Relaxed crystal structures

Sr3Al2O6 (P21/c), relaxed in r2SCAN+rVV10:
{"group": "P2_1/c", "cell": {"a": 7.009, "b": 4.789, "c": 11.786, "beta": 113.78}, "sites": [["Sr", "2a", 0, 0, 0], ["Sr", "4e", 0.5445, 0.2762, 0.1285], ["Al", "4e", 0.8544, 0.7709, 0.2352], ["O", "4e", 0.9194, 0.4161, 0.2702], ["O", "4e", 0.6469, 0.7911, 0.0896], ["O", "4e", 0.7744, 0.8701, 0.3519]]}

Sr3Al2O6 (P21), relaxed in r2SCAN+rVV10:
{"group": "P2_1", "cell": {"a": 6.91, "b": 5.176, "c": 10.581, "beta": 100.54}, "sites": [["Sr", "2a", 0.162, 0, 0.1137], ["Sr", "2a", 0.2386, 0.8555, 0.7566], ["Sr", "2a", 0.3229, 0.3724, 0.41], ["Al", "2a", 0.0909, 0.8838, 0.4502], ["Al", "2a", 0.3863, 0.4737, 0.035], ["O", "2a", 0.0262, 0.082, 0.5741], ["O", "2a", 0.0515, 0.0662, 0.3114], ["O", "2a", 0.1735, 0.6406, 0.9652], ["O", "2a", 0.3373, 0.8134, 0.5122], ["O", "2a", 0.3864, 0.3777, 0.1951], ["O", "2a", 0.3995, 0.171, 0.9552]]}

BaSr2O3 (P-3m1), relaxed in r2SCAN+rVV10:
{"group": "P-3m1", "cell": {"a": 3.715, "c": 9.161}, "sites": [["Ba", "1a", 0, 0, 0], ["Sr", "2d", "1/3", "2/3", 0.3405], ["O", "1b", 0, 0, 0.5], ["O", "2d", "1/3", "2/3", 0.8187]]}

BaSr2O3 (Immm), relaxed in r2SCAN+rVV10:
{"group": "Immm", "cell": {"a": 3.71, "b": 11.222, "c": 5.28}, "sites": [["Ba", "2a", 0, 0, 0], ["Sr", "4g", 0, 0.3318, 0], ["O", "2c", 0.5, 0.5, 0], ["O", "4h", 0, 0.3217, 0.5]]}
